Relaxed structures: Fm-3m Ca(110) on P31c Si3N4(10-10)

2 cells of Ca(110) on 1 of Si3N4(10-10), with [001] along [0001]; the film is strained by +1.1% and −1.4% in the plane and −0.2% along its normal. The learned potential PET-MAD placed the film on the substrate, for up to three pairs of terminations. DFT then relaxed up to 6 Å on each side of the interface, with the rest of the substrate held and the rest of the film rigid, and the same atoms of each slab alone.

The interface (Ca12N48Si36), relaxed in r2SCAN+rVV10:
96
Lattice="5.6136 0 0 0 7.7442 0 0 0 43.2" pbc="T T F"
Si 5.57 0.753 6.865
N 1.598 1.053 7.007
N 2.188 3.832 7.142
N 4.275 1.631 7.338
N 0.08 6.882 7.357
Si 2.639 2.337 7.489
N 2.951 6.314 7.714
Si 1.681 7.311 7.968
Si 2.659 4.718 8.457
Si 4.455 6.425 8.476
Si 4.406 1.581 9.156
N 4.346 4.861 9.153
N 2.893 2.305 9.306
N 0.167 2.429 9.644
N 1.585 7.73 9.637
N 4.462 7.704 9.651
N 1.467 4.974 9.771
Si 5.582 4.106 10.082
Si 1.6 1.611 10.168
Si 1.617 6.413 10.721
Si 4.442 7.4 11.323
N 0.223 6.506 11.742
N 3.018 6.502 11.719
N 5.298 3.872 11.814
N 1.53 1.687 11.89
N 4.337 1.158 12.195
Si 5.612 2.301 12.465
Si 5.612 5.221 12.849
Si 2.806 1.349 13.015
Si 2.806 6.173 13.399
N 1.53 5.03 13.669
N 2.491 0 14.05
N 4.337 5.559 13.975
N 3.025 2.628 14.173
N 0.218 2.664 14.152
Si 1.64 3.558 14.586
Si 4.447 2.557 15.164
Si 2.806 0.222 15.736
Si 4.447 5.501 15.707
N 4.337 1.028 15.98
N 1.644 3.872 16.285
N 4.45 3.872 16.285
N 0.218 6.324 16.306
N 3.025 6.324 16.265
N 1.53 1.028 16.591
Si 5.612 0.222 16.835
Si 1.64 5.501 16.864
Si 1.64 2.557 17.407
Si 4.447 3.558 17.985
N 0.218 2.628 18.398
N 3.025 2.664 18.419
N 5.298 0 18.521
N 1.53 5.559 18.596
N 4.337 5.03 18.901
Si 5.612 6.173 19.172
Si 5.612 1.349 19.556
Si 2.806 5.221 19.722
Si 2.806 2.301 20.106
N 1.53 1.158 20.376
N 4.331 1.701 20.683
N 2.486 3.876 20.762
N 0.23 6.517 20.862
N 3.039 6.479 20.897
Si 1.652 7.422 21.287
Si 4.468 6.45 21.898
Si 4.474 1.665 22.419
Si 2.831 4.131 22.419
N 4.361 4.926 22.764
N 0.263 2.506 22.937
N 4.47 0.042 22.977
N 3.05 2.504 23.035
N 1.668 7.741 22.964
Si 1.612 1.612 23.53
N 1.627 4.88 23.458
Si 0.03 4.093 23.659
Si 1.632 6.507 24.208
Si 4.524 7.472 24.698
N 0.235 6.559 25.108
N 1.562 1.637 25.277
Ca 2.93 3.714 25.35
N 5.279 3.746 25.288
N 2.99 6.796 25.259
N 4.33 1.164 25.662
Si 0.051 2.246 26.142
Si 2.717 0.627 26.249
Ca 5.348 5.307 26.939
Ca 2.013 2.546 28.721
Ca 2.378 6.589 28.844
Ca 4.975 4.492 30.737
Ca 5.023 0.571 30.779
Ca 2.18 2.481 32.703
Ca 2.18 6.353 32.703
Ca 4.986 0.541 34.632
Ca 4.986 4.413 34.632
Ca 2.179 2.474 36.514
Ca 2.179 6.346 36.514

The strained slab of Fm-3m Ca(110) alone (Ca12), relaxed in r2SCAN+rVV10:
12
Lattice="5.6136 0 0 0 7.7442 0 0 0 23.04" pbc="T T F"
Ca 5.028 0.414 6.672
Ca 5.028 4.286 6.669
Ca 2.221 2.354 8.577
Ca 2.221 6.226 8.577
Ca 5.027 0.423 10.507
Ca 5.028 4.295 10.505
Ca 2.22 2.361 12.493
Ca 2.22 6.233 12.493
Ca 5.026 0.421 14.421
Ca 5.026 4.293 14.421
Ca 2.22 2.355 16.303
Ca 2.22 6.227 16.303

The interface (Ca12N48Si36), relaxed in r2SCAN+rVV10:
96
Lattice="5.6136 0 0 0 7.7442 0 0 0 44.8" pbc="T T F"
N 0.843 6.242 7.233
N 1.518 1.291 7.416
N 2.784 3.973 7.814
Si 0.678 0.008 7.924
Si 1.839 5.329 8.116
Si 1.753 2.566 8.425
Si 4.159 3.574 9.083
N 0.137 2.799 9.321
N 5.445 0 9.466
N 3.015 2.407 9.623
N 1.544 5.553 9.79
N 4.273 5.07 9.988
Si 5.596 6.179 10.243
Si 5.58 1.431 10.511
Si 2.796 5.232 10.906
Si 2.785 2.238 11.273
N 1.443 1.181 11.485
N 4.348 1.651 11.772
N 2.494 3.848 11.877
N 0.181 6.541 11.931
N 2.994 6.516 12.026
Si 1.587 7.454 12.388
Si 4.447 6.429 12.973
Si 4.447 1.629 13.516
Si 2.806 4.094 13.545
N 4.337 4.9 13.789
N 1.644 0 14.094
N 4.45 0 14.094
N 0.218 2.452 14.115
N 3.025 2.452 14.073
N 1.53 4.9 14.399
Si 5.612 4.094 14.644
Si 1.64 1.629 14.672
Si 1.64 6.429 15.216
Si 4.447 7.431 15.794
N 0.218 6.5 16.207
N 3.025 6.536 16.228
N 5.298 3.872 16.33
N 1.53 1.687 16.405
N 4.337 1.158 16.71
Si 5.612 2.301 16.981
Si 5.612 5.221 17.365
Si 2.806 1.349 17.53
Si 2.806 6.173 17.914
N 1.53 5.03 18.185
N 4.337 5.559 18.49
N 2.491 0 18.565
N 3.025 2.628 18.688
N 0.218 2.664 18.667
Si 1.64 3.558 19.101
Si 4.447 2.557 19.68
Si 4.447 5.501 20.223
Si 2.806 0.222 20.251
N 4.337 1.028 20.496
N 1.644 3.872 20.801
N 4.45 3.872 20.801
N 0.218 6.324 20.822
N 3.025 6.324 20.78
N 1.53 1.028 21.106
Si 5.612 0.222 21.351
Si 1.64 5.501 21.379
Si 1.615 2.559 21.918
Si 4.445 3.584 22.496
N 0.174 2.605 22.888
N 3.003 2.716 22.915
N 5.297 7.712 23.036
N 1.57 5.532 23.124
N 4.388 5.013 23.471
Si 0.065 6.17 23.74
Si 5.545 1.328 24.054
Si 2.841 5.213 24.281
Si 2.79 2.368 24.578
N 1.472 1.27 24.841
N 4.28 1.699 25.212
N 2.518 3.869 25.37
N 3.133 6.52 25.354
N 0.361 6.588 25.411
Si 1.824 7.585 25.819
Si 4.547 6.391 26.398
Si 3.651 1.113 26.842
Ca 0.368 2.942 26.992
Si 3.057 4.091 27.111
N 4.63 4.881 27.199
N 4.62 7.668 27.555
N 3.512 2.497 27.796
Ca 0.872 6.18 28.409
Ca 3.862 0.755 29.727
Ca 3.723 4.333 29.802
Ca 0.93 2.608 31.898
Ca 0.964 6.471 32.038
Ca 3.744 0.687 33.897
Ca 3.744 4.559 33.897
Ca 0.936 2.619 35.825
Ca 0.936 6.491 35.825
Ca 3.744 0.68 37.707
Ca 3.744 4.552 37.707
